Relaxed structures: Imm2 Cu2GeTe3(010) on F-43m AlAs(100)

4 cells of Cu2GeTe3(010) on 6 of AlAs(100), with [001] along [001]; the film is strained by −0.7% and −3.7% in the plane and +2.2% along its normal. The learned potential PET-MAD placed the film on the substrate, for up to three pairs of terminations. DFT then relaxed up to 6 Å on each side of the interface, with the rest of the substrate held and the rest of the film rigid, and the same atoms of each slab alone.

The interface (42 Al, 42 As, 16 Cu, 8 Ge and 24 Te atoms), relaxed in r2SCAN+rVV10:
132
Lattice="4.0073 4.0073 0 -12.0219 12.0219 0 0 0 46.08" pbc="T T F"
As -2.001 3.984 6.784
As -6.008 7.992 6.784
As -10.015 11.999 6.784
Al -3.483 4.006 8.577
Al -0.526 4.009 8.581
Al -7.49 8.014 8.577
Al -4.533 8.017 8.581
Al -11.498 12.021 8.577
Al -8.54 12.024 8.581
As 0.004 2.005 9.893
As -4.003 6.012 9.893
As 0 6.012 9.896
As -8.011 10.02 9.893
As -4.007 10.019 9.896
As -8.015 14.026 9.896
Al 2.004 2.027 11.324
Al -2.004 6.035 11.324
Al 2.005 5.987 11.322
Al -6.011 10.042 11.324
Al -2.003 9.994 11.322
Al -6.01 14.001 11.322
As -2.004 4.007 12.733
As 2.004 4.007 12.733
As -6.011 8.015 12.733
As -2.004 8.015 12.733
As -10.018 12.022 12.733
As -6.011 12.022 12.733
Al 0 0 14.15
Al -4.007 4.007 14.15
Al 0 4.007 14.15
Al -8.015 8.015 14.15
Al -4.007 8.015 14.15
Al -8.015 12.022 14.15
As 0 2.004 15.567
As -4.007 6.011 15.567
As 0 6.011 15.567
As -8.015 10.018 15.567
As -4.007 10.018 15.567
As -8.015 14.026 15.567
Al -2.004 2.004 16.984
Al 2.004 2.004 16.984
Al -6.011 6.011 16.984
Al -2.004 6.011 16.984
Al -10.018 10.018 16.984
Al -6.011 10.018 16.984
As -2.004 4.007 18.401
As 2.004 4.007 18.401
As -6.011 8.015 18.401
As -2.004 8.015 18.401
As -10.018 12.022 18.401
As -6.011 12.022 18.401
Al 0 0 19.817
Al -4.007 4.007 19.817
Al 0 4.007 19.817
Al -8.015 8.015 19.817
Al -4.007 8.015 19.817
Al -8.015 12.022 19.817
As -0.004 2.006 21.232
As -4.011 6.01 21.211
As 0.019 6.006 21.205
As -4.007 10.037 21.224
As -8.012 14.011 21.247
As -8.023 10.02 21.251
Al -1.988 5.938 22.585
Al -6.006 6.041 22.623
Al -6.001 10.087 22.64
Al 1.996 2.021 22.668
Al 1.997 5.998 22.658
Al -6.018 14.004 22.693
As -1.97 7.973 23.905
As -5.942 8.089 24.035
As -1.981 3.997 24.069
As 1.989 4.027 24.084
As -10.094 12.014 24.051
As -5.965 11.998 24.196
Al -4.039 4.041 25.377
Al -3.893 7.906 25.359
Al -8.112 12.073 25.448
Al 0.01 3.851 25.541
Al -7.857 8.066 25.531
Al -0.046 0.177 25.567
As -4.272 6.009 26.867
As -8.402 10.061 26.944
As 0.031 2.038 27.109
Te -0.43 6.064 27.088
Te -2.994 9.881 27.058
Te -8.385 14.049 27.085
Cu 1.909 6.07 28.102
Cu -4.087 11.948 28.198
Cu -3.449 4.253 28.31
Cu -6.257 13.363 28.268
Te -6.381 10.757 28.538
Ge 1.275 1.445 30.104
Ge -1.734 4.174 30.152
Ge -4.501 7.389 30.226
Te -10.364 10.647 30.503
Te -4.516 4.658 30.62
Te 2.542 5.459 30.572
Te -7.294 7.636 30.651
Ge -7.767 10.233 30.778
Te -0.898 5.086 32.604
Te -9.906 14.118 32.633
Te -3.848 8.128 32.705
Cu -4.334 10.581 32.724
Cu -7.417 13.737 32.654
Cu 1.568 4.566 32.772
Cu -1.383 7.549 32.758
Te -6.732 11.308 32.852
Te -1.3 1.684 34.744
Te -4.305 4.689 34.744
Te -7.311 7.695 34.744
Te -10.316 10.7 34.744
Cu -1.851 4.137 34.773
Cu -4.857 7.143 34.773
Cu -7.862 10.148 34.773
Cu -10.868 13.154 34.773
Te -0.881 5.096 36.904
Te -3.886 8.102 36.904
Te -6.892 11.107 36.904
Te -9.897 14.113 36.904
Ge 1.774 4.745 36.994
Ge -1.231 7.75 36.994
Ge -4.237 10.756 36.994
Ge -7.242 13.761 36.994
Cu -2.146 3.831 38.632
Cu -5.152 6.836 38.632
Cu -8.157 9.842 38.632
Cu -11.162 12.847 38.632
Te -1.445 1.529 39.308
Te -4.451 4.534 39.308
Te -7.456 7.539 39.308
Te -10.462 10.545 39.308

The strained slab of Imm2 Cu2GeTe3(010) alone (16 Cu, 8 Ge and 24 Te atoms), relaxed in r2SCAN+rVV10:
48
Lattice="4.0073 4.0073 0 -12.0219 12.0219 0 0 0 25.6" pbc="T T F"
Te -0.934 5.058 7.227
Te -3.94 8.063 7.227
Te -6.945 11.069 7.228
Te -9.95 14.074 7.227
Cu 1.366 4.352 7.913
Cu -1.64 7.358 7.912
Cu -4.645 10.363 7.913
Cu -7.651 13.368 7.913
Ge -1.751 4.241 9.526
Ge -4.757 7.246 9.526
Ge -7.762 10.252 9.526
Ge -10.768 13.257 9.526
Te -1.402 1.585 9.662
Te -4.408 4.59 9.662
Te -7.413 7.595 9.662
Te -10.419 10.601 9.662
Cu 1.636 4.625 11.789
Te -0.809 5.185 11.79
Cu -1.37 7.63 11.789
Te -3.814 8.191 11.79
Cu -4.375 10.635 11.789
Te -6.82 11.196 11.79
Cu -7.381 13.641 11.789
Te -9.825 14.202 11.79
Te -1.305 1.687 13.825
Te -4.31 4.692 13.825
Te -7.316 7.697 13.825
Te -10.321 10.703 13.825
Cu -1.856 4.14 13.854
Cu -4.862 7.145 13.854
Cu -7.867 10.151 13.854
Cu -10.873 13.156 13.854
Te -0.886 5.099 15.985
Te -3.891 8.104 15.985
Te -6.897 11.11 15.985
Te -9.902 14.115 15.985
Ge 1.769 4.747 16.074
Ge -1.236 7.753 16.074
Ge -4.242 10.758 16.074
Ge -7.247 13.764 16.074
Cu -2.151 3.834 17.713
Cu -5.157 6.839 17.713
Cu -8.162 9.845 17.713
Cu -11.168 12.85 17.713
Te -1.45 1.531 18.389
Te -4.456 4.537 18.389
Te -7.462 7.542 18.389
Te -10.467 10.548 18.389

The interface (42 Al, 42 As, 16 Cu, 8 Ge and 24 Te atoms), relaxed in r2SCAN+rVV10:
132
Lattice="4.0073 4.0073 0 -12.0219 12.0219 0 0 0 44.8" pbc="T T F"
As -2.002 3.728 6.903
As 2.004 4.293 6.905
As -6.01 7.735 6.903
As -2.003 8.3 6.905
As -10.017 11.743 6.903
As -6.011 12.307 6.905
Al 2.007 2.007 7.082
Al -2.001 6.014 7.082
Al -6.008 10.021 7.082
Al -4.006 4.005 8.375
Al 0 4.005 8.375
Al -8.013 8.013 8.375
Al -4.008 8.012 8.375
Al -12.02 12.02 8.375
Al -8.015 12.019 8.375
As 0.015 2 9.825
As -3.993 6.007 9.825
As -0.015 6.009 9.825
As -8 10.014 9.825
As -4.022 10.016 9.825
As -8.03 14.023 9.825
Al -2.004 2.004 11.238
Al 2.004 2.004 11.238
Al -6.011 6.011 11.238
Al -2.004 6.011 11.238
Al -10.018 10.018 11.238
Al -6.011 10.018 11.238
As -2.004 4.007 12.654
As 2.004 4.007 12.654
As -6.011 8.015 12.654
As -2.004 8.015 12.654
As -10.018 12.022 12.654
As -6.011 12.022 12.654
Al 0 0 14.071
Al -4.007 4.007 14.071
Al 0 4.007 14.071
Al -8.015 8.015 14.071
Al -4.007 8.015 14.071
Al -8.015 12.022 14.071
As 0 2.004 15.488
As -4.007 6.011 15.488
As 0 6.011 15.488
As -8.015 10.018 15.488
As -4.007 10.018 15.488
As -8.015 14.026 15.488
Al -2.004 2.004 16.905
Al 2.004 2.004 16.905
Al -6.011 6.011 16.905
Al -2.004 6.011 16.905
Al -10.018 10.018 16.905
Al -6.011 10.018 16.905
As -2.004 4.007 18.322
As 2.004 4.007 18.322
As -6.011 8.015 18.322
As -2.004 8.015 18.322
As -10.018 12.022 18.322
As -6.011 12.022 18.322
Al 0.017 4.005 19.716
Al -0.016 8.005 19.718
Al -3.997 8.059 19.74
Al -7.995 12.022 19.743
Al -8.026 16.012 19.738
Al -4.022 12.008 19.762
As 0.01 2.008 21.119
As -4.03 6.027 21.088
As 0.023 6.001 21.121
As -7.971 10.013 21.168
As -4.03 10.024 21.241
As -8.002 14.015 21.165
Al -1.975 2.084 22.547
Al -2.029 5.91 22.463
Al -5.963 6.101 22.583
Al -9.972 10.179 22.56
Al -10.039 13.947 22.569
Al -6.047 9.974 22.706
As -1.825 7.962 23.717
As 2.147 4.025 23.813
As -5.954 12.118 23.905
As -2.161 4.028 24.096
As -10.305 12.033 24.138
As -6.126 7.945 24.295
Al 0.054 4.496 24.835
Al -8.115 12.453 24.907
Al -3.84 8.036 24.954
Cu -0.157 7.493 25.305
Cu 2.395 4.142 26.12
Cu -6.812 7.076 26.531
Te -5.391 11.426 26.557
Te -8.063 14.383 26.871
Te -2.239 8.524 26.987
Te 0.802 5.83 27.073
Cu -9.695 9.72 27.455
Te 0.183 1.863 28.987
Te -5.962 7.9 28.982
Te -2.954 4.973 29.082
Ge -5.921 10.618 29.099
Ge -9.19 13.486 29.133
Ge -0.314 4.538 29.171
Ge -3.306 7.612 29.231
Te -8.624 10.88 29.317
Cu -0.741 1.005 31.197
Cu -6.747 6.993 31.235
Cu -3.781 3.973 31.262
Te 0.78 5.516 31.335
Cu -9.822 9.923 31.35
Te -8.24 14.55 31.321
Te -2.237 8.548 31.402
Te -5.189 11.502 31.437
Te 0.27 2.001 33.363
Cu -0.282 4.455 33.392
Te -2.736 5.007 33.363
Cu -3.288 7.461 33.392
Te -5.741 8.012 33.363
Cu -6.293 10.466 33.392
Te -8.747 11.018 33.363
Cu -9.299 13.472 33.392
Te 0.677 5.426 35.523
Te -2.329 8.431 35.523
Te -5.334 11.437 35.523
Te -8.34 14.442 35.523
Ge -0.677 1.068 35.613
Ge -3.682 4.074 35.613
Ge -6.688 7.079 35.613
Ge -9.693 10.085 35.613
Cu -0.588 4.161 37.251
Cu -3.594 7.166 37.251
Cu -6.599 10.171 37.251
Cu -9.605 13.177 37.251
Te 0.115 1.856 37.927
Te -2.891 4.861 37.927
Te -5.896 7.867 37.927
Te -8.902 10.872 37.927
